Relaxed structures: P63/mmc V2AlC(0001) on Fd-3m Mg2GeO4(111)

8 cells of V2AlC(0001) on 2 of Mg2GeO4(111), with [11-20] along [1-10]; the film is strained by +0.9% and +0.9% in the plane and −0.6% along its normal. The learned potential PET-MAD placed the film on the substrate, for up to three pairs of terminations. DFT then relaxed up to 6 Å on each side of the interface, with the rest of the substrate held and the rest of the film rigid, and the same atoms of each slab alone.

The interface (16 Al, 16 C, 16 Ge, 32 Mg, 64 O and 32 V atoms), relaxed in r2SCAN+rVV10:
176
Lattice="-2.9065 5.0342 0 -8.7195 -5.0342 0 0 0 44.8" pbc="T T F"
O -11.607 0.004 6.762
O -3.005 1.613 6.915
O -8.631 1.728 6.954
Mg -7.3 -4.212 7.735
Mg -1.429 0.82 7.698
Mg -2.899 3.376 7.689
Mg -5.795 -1.788 8.05
Mg -7.354 0.906 8.049
Mg -4.239 0.907 8.077
O -5.809 0.002 8.931
O -10.143 -2.501 8.972
O -7.312 -2.503 9.06
O -8.73 -0.049 9.062
O -2.871 -0.033 9.113
O -4.369 2.562 9.111
O -8.698 -5.019 9.221
O -7.205 2.551 9.156
Ge -8.763 -1.705 9.688
Ge -5.761 3.384 9.771
Mg -2.811 1.734 10.236
Mg -8.814 1.623 10.277
Ge -5.814 0 10.844
Ge -0.003 -0.001 10.932
O -5.819 -1.675 11.423
O -7.266 0.832 11.423
O -4.368 0.833 11.413
O -7.253 -4.188 11.541
O -8.724 -1.681 11.475
O -1.466 0.851 11.519
O -2.902 3.34 11.519
O -5.811 3.356 11.539
Mg -7.266 -2.517 12.676
Mg -4.36 -2.517 12.676
Mg -8.72 0 12.676
Mg -2.907 0 12.676
Mg -4.36 2.517 12.676
Mg -1.453 2.517 12.676
O -8.72 -3.353 13.862
O -5.813 -3.356 13.86
O -10.17 -0.841 13.862
O -7.269 -0.841 13.862
O -4.357 -0.841 13.862
O -1.456 -0.841 13.862
O -5.813 1.681 13.862
O -2.907 1.678 13.86
Ge -5.813 0 14.456
Ge 0 0 14.456
Mg -8.72 -1.678 15.05
Mg -2.907 -1.678 15.05
Ge -5.813 -3.356 15.643
Ge -2.907 1.678 15.643
O -10.17 -2.515 16.237
O -7.269 -2.515 16.237
O -4.357 -2.516 16.237
O -8.72 -0.003 16.237
O -5.813 0 16.239
O -2.907 -0.003 16.237
O 0 0 16.239
O -4.362 2.519 16.237
Mg -8.72 -3.356 17.423
Mg -10.173 -0.839 17.423
Mg -7.266 -0.839 17.423
Mg -4.36 -0.839 17.423
Mg -1.453 -0.839 17.423
Mg -5.813 1.678 17.423
O -7.269 -4.197 18.608
O -8.72 -1.678 18.606
O -5.813 -1.675 18.608
O -2.907 -1.678 18.606
O -7.264 0.837 18.608
O -4.362 0.837 18.608
O -1.451 0.838 18.608
O -2.906 3.359 18.608
Ge -5.813 -3.356 19.203
Ge -2.907 1.678 19.203
Mg -5.813 0 19.796
Mg 0 0 19.796
Ge -8.716 -1.674 20.386
Ge -2.926 -1.674 20.4
O -8.73 -3.351 20.969
O -5.812 -3.324 20.977
O -10.173 -0.846 20.964
O -7.277 -0.827 20.993
O -4.372 -0.825 21.01
O -5.815 1.685 20.999
O -2.931 1.66 20.982
O -4.368 4.188 20.972
Mg -7.242 -4.168 22.089
Mg -1.492 0.839 22.136
Mg -2.919 3.308 22.116
Mg -5.832 -1.636 22.214
Mg -7.286 0.87 22.165
Mg -4.393 0.841 22.257
O -11.606 -0.009 23.173
O -7.301 -2.528 23.392
O -4.381 -2.503 23.383
O -8.768 0.029 23.383
O -5.9 0.045 23.427
O -2.878 -0.008 23.41
O -1.453 2.51 23.405
O -4.333 2.541 23.466
Ge -8.705 -1.658 24.177
Ge -2.936 -1.684 24.207
Mg -5.871 -3.274 24.491
Mg -2.883 1.639 24.528
Ge -11.366 -0.165 24.845
Ge -6.447 0.386 25.144
O -10 0.626 25.772
O -2.617 3.302 25.783
O -0.992 0.587 25.909
O -5.37 -2.048 25.987
O -3.74 0.663 26.028
V -3.839 -1.141 27.015
V -9.639 -1.137 27.061
V -6.705 -1.14 27.107
V -5.238 1.34 27.104
V -8.257 -3.628 27.247
V -8.159 1.434 27.154
V -2.437 1.339 27.293
V -3.871 3.955 27.258
C -8.204 -0.289 28.218
C -5.308 -0.296 28.225
C -6.753 2.214 28.227
C -9.685 -2.767 28.311
C -6.741 -2.806 28.259
C -11.114 -0.273 28.286
C -2.438 -0.283 28.333
C -3.863 2.228 28.309
V -5.303 -1.956 29.345
V -8.213 -1.944 29.326
V -6.768 0.54 29.325
V -9.647 0.552 29.333
V -5.332 3.061 29.321
V -3.894 0.533 29.381
V -0.955 0.577 29.405
V -2.396 3.096 29.367
Al -8.221 -3.638 31.515
Al -9.674 -1.121 31.515
Al -6.768 -1.121 31.515
Al -3.861 -1.121 31.515
Al -8.221 1.396 31.515
Al -5.314 1.396 31.515
Al -2.408 1.396 31.515
Al -3.861 3.913 31.515
V -8.219 -1.961 33.655
V -5.312 -1.961 33.655
V -9.672 0.557 33.655
V -6.765 0.557 33.655
V -3.859 0.557 33.655
V -0.952 0.557 33.655
V -5.312 3.074 33.655
V -2.406 3.074 33.655
C -9.672 -2.798 34.776
C -6.765 -2.798 34.776
C -11.125 -0.281 34.776
C -8.218 -0.281 34.776
C -5.312 -0.281 34.776
C -2.405 -0.281 34.776
C -6.765 2.236 34.776
C -3.859 2.236 34.776
V -8.218 -3.638 35.888
V -9.671 -1.12 35.888
V -6.764 -1.12 35.888
V -3.858 -1.12 35.888
V -8.218 1.397 35.888
V -5.311 1.397 35.888
V -2.405 1.397 35.888
V -3.858 3.914 35.888
Al -8.214 -1.954 38.086
Al -5.308 -1.954 38.086
Al -9.668 0.563 38.086
Al -6.761 0.563 38.086
Al -3.855 0.563 38.086
Al -0.948 0.563 38.086
Al -5.308 3.08 38.086
Al -2.401 3.08 38.086

The strained slab of P63/mmc V2AlC(0001) alone (16 Al, 16 C and 32 V atoms), relaxed in r2SCAN+rVV10:
64
Lattice="-2.9065 5.0342 0 -8.7195 -5.0342 0 0 0 24" pbc="T T F"
V -8.269 -3.61 6.54
V -9.722 -1.093 6.54
V -6.816 -1.093 6.54
V -3.909 -1.093 6.54
V -8.269 1.424 6.54
V -5.362 1.424 6.54
V -2.456 1.424 6.54
V -3.909 3.941 6.54
C -9.722 -2.771 7.568
C -6.815 -2.771 7.568
C -11.175 -0.254 7.568
C -8.268 -0.254 7.568
C -5.362 -0.254 7.568
C -2.455 -0.254 7.568
C -6.815 2.263 7.568
C -3.909 2.263 7.568
V -8.267 -1.931 8.71
V -5.361 -1.931 8.71
V -9.721 0.586 8.71
V -6.814 0.586 8.71
V -3.908 0.586 8.71
V -1.001 0.586 8.71
V -5.361 3.103 8.71
V -2.454 3.103 8.71
Al -8.27 -3.61 10.871
Al -9.723 -1.093 10.871
Al -6.816 -1.093 10.871
Al -3.91 -1.093 10.871
Al -8.27 1.424 10.871
Al -5.363 1.424 10.871
Al -2.457 1.424 10.871
Al -3.91 3.941 10.871
V -8.268 -1.933 13.011
V -5.361 -1.933 13.011
V -9.721 0.585 13.011
V -6.814 0.585 13.011
V -3.908 0.585 13.011
V -1.001 0.585 13.011
V -5.361 3.102 13.011
V -2.455 3.102 13.011
C -9.72 -2.77 14.131
C -6.814 -2.77 14.131
C -11.174 -0.253 14.131
C -8.267 -0.253 14.131
C -5.361 -0.253 14.131
C -2.454 -0.253 14.131
C -6.814 2.264 14.131
C -3.908 2.264 14.131
V -8.267 -3.61 15.244
V -9.72 -1.092 15.244
V -6.813 -1.092 15.244
V -3.907 -1.092 15.244
V -8.267 1.425 15.244
V -5.36 1.425 15.244
V -2.454 1.425 15.244
V -3.907 3.942 15.244
Al -8.263 -1.926 17.441
Al -5.357 -1.926 17.441
Al -9.717 0.591 17.441
Al -6.81 0.591 17.441
Al -3.904 0.591 17.441
Al -0.997 0.591 17.441
Al -5.357 3.108 17.441
Al -2.45 3.108 17.441

The interface (16 Al, 16 C, 16 Ge, 32 Mg, 64 O and 32 V atoms), relaxed in r2SCAN+rVV10:
176
Lattice="-2.9065 5.0342 0 -8.7195 -5.0342 0 0 0 44.8" pbc="T T F"
O -7.087 -2.017 6.795
O -6.61 2.137 6.823
O -1.329 2.263 6.887
O -4.375 4.054 7.046
O -4.338 -0.145 7.177
Mg -5.546 -3.05 7.454
Ge -3.126 -1.464 7.523
Ge -8.519 -2.513 7.582
Mg -2.966 1.706 7.814
O -7.826 -4.207 8.212
Ge -0.516 -0.25 8.387
Ge -5.669 -0.011 8.513
O -7.281 0.723 8.969
O -5.74 -1.728 9.113
O -8.689 -1.785 9.245
O -1.677 0.807 9.187
O -2.949 3.292 9.174
O -2.953 -1.613 9.301
O -4.448 0.969 9.33
Mg -8.618 -0.08 10.276
Mg -7.248 2.45 10.311
Mg -1.476 2.488 10.324
Mg -7.2 -2.466 10.381
Mg -3.016 0.046 10.427
Mg -4.381 2.572 10.41
O -8.687 -3.374 11.511
O -10.169 -0.807 11.48
O -7.254 -0.847 11.55
O -8.721 1.625 11.499
O -4.394 -0.876 11.579
O -1.469 -0.806 11.575
O -5.851 1.676 11.579
O -2.915 1.713 11.574
Ge -5.813 0 12.136
Ge 0 0 12.136
Mg -8.72 -1.678 12.729
Mg -2.907 -1.678 12.729
Ge -5.813 -3.356 13.323
Ge -2.907 1.678 13.323
O -10.17 -2.515 13.917
O -7.269 -2.515 13.917
O -4.357 -2.516 13.917
O -8.72 -0.003 13.917
O -5.813 0 13.919
O -2.907 -0.003 13.917
O 0 0 13.919
O -4.362 2.519 13.917
Mg -8.72 -3.356 15.103
Mg -10.173 -0.839 15.103
Mg -7.266 -0.839 15.103
Mg -4.36 -0.839 15.103
Mg -1.453 -0.839 15.103
Mg -5.813 1.678 15.103
O -7.269 -4.197 16.288
O -8.72 -1.678 16.286
O -5.813 -1.675 16.288
O -2.907 -1.678 16.286
O -7.264 0.837 16.288
O -4.362 0.837 16.288
O -1.451 0.838 16.288
O -2.906 3.359 16.288
Ge -5.813 -3.356 16.883
Ge -2.907 1.678 16.883
Mg -5.813 0 17.476
Mg 0 0 17.476
Ge -8.72 -1.678 18.069
Ge -2.907 -1.678 18.069
O -8.72 -3.359 18.663
O -5.813 -3.356 18.666
O -10.175 -0.837 18.663
O -7.264 -0.837 18.663
O -4.362 -0.838 18.663
O -1.451 -0.837 18.663
O -5.813 1.675 18.663
O -2.907 1.678 18.666
Mg -7.266 -4.195 19.849
Mg -5.813 -1.678 19.849
Mg -7.266 0.839 19.849
Mg -4.36 0.839 19.849
Mg -1.453 0.839 19.849
Mg -2.907 3.356 19.849
O -7.258 -2.525 21.033
O -8.722 0.005 21.029
O -2.905 0.002 21.038
O -7.272 2.51 21.041
O -4.353 2.51 21.038
O -1.462 2.51 21.029
O -5.812 -0.007 21.053
O -2.907 5.033 21.064
Ge -8.72 -1.681 21.592
Ge -5.812 3.352 21.602
Mg -8.729 1.665 22.249
Mg -2.9 1.675 22.246
Ge -5.812 -0.016 22.837
Ge -2.908 5.031 22.851
O -8.72 -1.687 23.362
O -7.265 0.807 23.435
O -4.364 0.818 23.431
O -5.813 3.351 23.381
O -5.808 -1.679 23.459
O -10.183 0.828 23.462
O -1.445 0.833 23.458
O -2.91 3.361 23.453
Mg -10.132 -2.493 24.614
Mg -7.304 -2.499 24.619
Mg -8.724 -0.064 24.617
Mg -2.911 -0.039 24.603
Mg -7.214 2.488 24.573
Mg -4.406 2.513 24.584
O -8.689 1.671 25.723
O -2.93 1.68 25.721
O -5.812 1.703 25.843
V -8.706 -1.7 27.136
V -10.125 0.83 27.113
V -1.49 0.834 27.098
V -7.244 0.855 27.098
V -4.376 0.852 27.1
V -5.818 3.286 27.138
V -2.88 3.271 27.119
V -5.837 -1.793 27.151
C -2.904 4.997 28.136
C -7.27 -2.563 28.221
C -5.809 -0.061 28.181
C -8.726 -0.035 28.203
C -2.892 -0.026 28.195
C -7.27 2.485 28.232
C -4.343 2.492 28.215
C -1.449 2.481 28.201
V -8.723 -3.41 29.271
V -10.191 -0.877 29.284
V -7.263 -0.858 29.279
V -4.351 -0.859 29.272
V -8.712 1.627 29.318
V -5.803 1.627 29.298
V -2.906 1.639 29.312
V -4.349 4.167 29.275
Al -8.715 -1.716 31.454
Al -5.808 -1.716 31.454
Al -10.168 0.801 31.454
Al -7.262 0.801 31.454
Al -4.355 0.801 31.454
Al -1.449 0.801 31.454
Al -5.808 3.318 31.454
Al -2.902 3.318 31.454
V -8.715 -3.396 33.593
V -10.169 -0.879 33.593
V -7.262 -0.879 33.593
V -4.356 -0.879 33.593
V -8.715 1.638 33.593
V -5.809 1.638 33.593
V -2.902 1.638 33.593
V -4.356 4.155 33.593
C -7.263 -2.557 34.714
C -8.717 -0.04 34.714
C -5.81 -0.04 34.714
C -2.904 -0.04 34.714
C -7.263 2.477 34.714
C -4.357 2.477 34.714
C -1.45 2.477 34.714
C -2.904 4.994 34.714
V -8.717 -1.718 35.826
V -5.81 -1.718 35.826
V -10.17 0.799 35.826
V -7.264 0.799 35.826
V -4.357 0.799 35.826
V -1.451 0.799 35.826
V -5.81 3.316 35.826
V -2.904 3.316 35.826
Al -8.723 -3.397 38.024
Al -10.177 -0.879 38.024
Al -7.27 -0.879 38.024
Al -4.364 -0.879 38.024
Al -8.723 1.638 38.024
Al -5.817 1.638 38.024
Al -2.91 1.638 38.024
Al -4.364 4.155 38.024

The interface (16 Al, 16 C, 16 Ge, 32 Mg, 64 O and 32 V atoms), relaxed in r2SCAN+rVV10:
176
Lattice="-2.9065 5.0342 0 -8.7195 -5.0342 0 0 0 44.8" pbc="T T F"
O -11.607 0.004 6.746
O -3.005 1.613 6.899
O -8.631 1.728 6.938
Mg -7.3 -4.212 7.719
Mg -1.429 0.82 7.682
Mg -2.899 3.376 7.673
Mg -5.795 -1.788 8.034
Mg -7.354 0.906 8.033
Mg -4.239 0.907 8.061
O -5.809 0.002 8.915
O -10.143 -2.501 8.956
O -7.312 -2.503 9.044
O -8.73 -0.049 9.046
O -2.871 -0.033 9.097
O -7.205 2.551 9.14
O -4.369 2.562 9.095
O -8.698 -5.019 9.205
Ge -8.763 -1.705 9.672
Ge -5.761 3.384 9.755
Mg -2.811 1.734 10.219
Mg -8.814 1.623 10.261
Ge -5.814 0 10.828
Ge -0.003 -0.001 10.916
O -5.819 -1.675 11.407
O -7.266 0.832 11.407
O -4.368 0.833 11.397
O -7.253 -4.188 11.525
O -8.724 -1.681 11.459
O -1.466 0.851 11.503
O -2.902 3.34 11.503
O -5.811 3.356 11.523
Mg -7.266 -2.517 12.66
Mg -4.36 -2.517 12.66
Mg -8.72 0 12.66
Mg -2.907 0 12.66
Mg -4.36 2.517 12.66
Mg -1.453 2.517 12.66
O -8.72 -3.353 13.846
O -5.813 -3.356 13.844
O -10.17 -0.841 13.846
O -7.269 -0.841 13.846
O -4.357 -0.841 13.846
O -1.456 -0.841 13.846
O -5.813 1.681 13.846
O -2.907 1.678 13.844
Ge -5.813 0 14.44
Ge 0 0 14.44
Mg -8.72 -1.678 15.033
Mg -2.907 -1.678 15.033
Ge -5.813 -3.356 15.627
Ge -2.907 1.678 15.627
O -10.17 -2.515 16.221
O -7.269 -2.515 16.221
O -4.357 -2.516 16.221
O -8.72 -0.003 16.221
O -5.813 0 16.223
O -2.907 -0.003 16.221
O 0 0 16.223
O -4.362 2.519 16.221
Mg -8.72 -3.356 17.407
Mg -10.173 -0.839 17.407
Mg -7.266 -0.839 17.407
Mg -4.36 -0.839 17.407
Mg -1.453 -0.839 17.407
Mg -5.813 1.678 17.407
O -7.269 -4.197 18.592
O -8.72 -1.678 18.59
O -5.813 -1.675 18.592
O -2.907 -1.678 18.59
O -7.264 0.837 18.592
O -4.362 0.837 18.592
O -1.451 0.838 18.592
O -2.906 3.359 18.592
Ge -5.813 -3.356 19.186
Ge -2.907 1.678 19.186
Mg -5.813 0 19.78
Mg 0 0 19.78
Ge -8.714 -1.677 20.375
Ge -2.91 -1.68 20.379
O -8.721 -3.354 20.952
O -5.803 -3.349 20.966
O -10.165 -0.84 20.963
O -7.268 -0.836 20.97
O -4.36 -0.841 20.977
O -5.812 1.679 20.971
O -2.915 1.672 20.963
O -4.361 4.193 20.953
Mg -7.241 -4.178 22.116
Mg -1.478 0.849 22.128
Mg -2.914 3.326 22.129
Mg -5.808 -1.682 22.166
Mg -7.271 0.846 22.164
Mg -4.355 0.843 22.181
O -11.615 0.001 23.198
O -5.819 -0.001 23.302
O -10.172 -2.511 23.381
O -7.297 -2.511 23.351
O -8.713 0.028 23.426
O -2.886 -0.014 23.376
O -7.266 2.485 23.421
O -4.355 2.528 23.386
Ge -8.725 -1.673 24.135
Ge -2.907 -1.678 24.146
Mg -5.893 -3.285 24.536
Mg -2.914 1.656 24.565
Ge -2.896 5.017 24.901
Ge -5.99 0.115 25.052
O -5.773 -1.627 25.637
O -10.22 0.795 25.634
O -4.372 0.762 25.646
O -1.369 0.795 25.644
O -2.877 3.415 25.646
Al -5.775 3.315 27.138
Al -8.658 -1.692 27.152
Al -7.182 0.791 27.317
Al -5.717 -1.737 27.379
Al -10.091 0.801 27.394
Al -4.279 0.803 27.391
Al -1.416 0.825 27.407
Al -2.854 3.31 27.407
V -7.207 -0.879 29.349
V -8.65 -3.376 29.353
V -10.099 -0.881 29.362
V -4.286 -0.882 29.364
V -8.642 1.634 29.363
V -5.757 1.649 29.356
V -2.847 1.644 29.376
V -4.314 4.151 29.359
C -10.106 -2.553 30.488
C -7.197 -2.554 30.479
C -11.563 -0.036 30.468
C -8.653 -0.041 30.484
C -5.749 -0.038 30.472
C -2.843 -0.037 30.491
C -7.2 2.479 30.49
C -4.301 2.48 30.487
V -8.65 -1.716 31.602
V -5.749 -1.713 31.598
V -10.109 0.8 31.596
V -7.197 0.797 31.6
V -4.301 0.8 31.6
V -1.383 0.8 31.6
V -5.748 3.318 31.606
V -2.843 3.325 31.601
Al -8.653 -3.393 33.737
Al -10.106 -0.876 33.737
Al -7.199 -0.876 33.737
Al -4.293 -0.876 33.737
Al -8.653 1.641 33.737
Al -5.746 1.641 33.737
Al -2.84 1.641 33.737
Al -4.293 4.158 33.737
V -8.656 -1.715 35.885
V -5.749 -1.715 35.885
V -10.109 0.803 35.885
V -7.203 0.803 35.885
V -4.296 0.802 35.885
V -1.39 0.802 35.885
V -5.749 3.32 35.885
V -2.843 3.32 35.885
C -10.107 -2.552 37.004
C -7.2 -2.552 37.004
C -11.56 -0.035 37.004
C -8.653 -0.035 37.004
C -5.747 -0.035 37.004
C -2.841 -0.035 37.004
C -7.2 2.482 37.004
C -4.294 2.482 37.004
V -8.651 -3.391 38.053
V -10.104 -0.874 38.053
V -7.197 -0.874 38.053
V -4.291 -0.874 38.053
V -8.651 1.643 38.053
V -5.744 1.643 38.053
V -2.838 1.643 38.053
V -4.291 4.16 38.053

The strained slab of P63/mmc V2AlC(0001) alone (16 Al, 16 C and 32 V atoms), relaxed in r2SCAN+rVV10:
64
Lattice="-2.9065 5.0342 0 -8.7195 -5.0342 0 0 0 24" pbc="T T F"
Al -8.652 -1.721 6.635
Al -5.746 -1.721 6.635
Al -10.106 0.796 6.635
Al -7.199 0.796 6.635
Al -4.292 0.796 6.635
Al -1.386 0.796 6.635
Al -5.746 3.313 6.635
Al -2.84 3.314 6.635
V -8.649 -3.397 8.76
V -10.103 -0.88 8.76
V -7.196 -0.88 8.76
V -4.29 -0.88 8.76
V -8.649 1.637 8.76
V -5.743 1.637 8.76
V -2.836 1.637 8.76
V -4.29 4.154 8.76
C -10.104 -2.559 9.88
C -7.198 -2.559 9.88
C -11.558 -0.042 9.88
C -8.651 -0.042 9.88
C -5.745 -0.042 9.88
C -2.838 -0.042 9.88
C -7.198 2.475 9.88
C -4.291 2.475 9.88
V -8.653 -1.721 10.994
V -5.746 -1.721 10.994
V -10.106 0.796 10.994
V -7.2 0.796 10.994
V -4.293 0.796 10.994
V -1.387 0.796 10.994
V -5.746 3.313 10.994
V -2.84 3.313 10.994
Al -8.65 -3.399 13.126
Al -10.103 -0.881 13.126
Al -7.197 -0.881 13.126
Al -4.29 -0.881 13.126
Al -8.65 1.636 13.126
Al -5.744 1.636 13.126
Al -2.837 1.636 13.126
Al -4.29 4.153 13.126
V -8.653 -1.72 15.273
V -5.747 -1.72 15.273
V -10.106 0.798 15.273
V -7.2 0.798 15.273
V -4.293 0.797 15.273
V -1.387 0.798 15.273
V -5.747 3.315 15.273
V -2.84 3.315 15.273
C -10.104 -2.557 16.392
C -7.197 -2.557 16.392
C -11.557 -0.04 16.392
C -8.651 -0.04 16.392
C -5.744 -0.04 16.392
C -2.838 -0.04 16.392
C -7.197 2.477 16.392
C -4.291 2.477 16.392
V -8.648 -3.396 17.442
V -10.101 -0.879 17.442
V -7.195 -0.879 17.442
V -4.288 -0.879 17.442
V -8.648 1.638 17.442
V -5.741 1.638 17.442
V -2.835 1.638 17.442
V -4.288 4.155 17.442
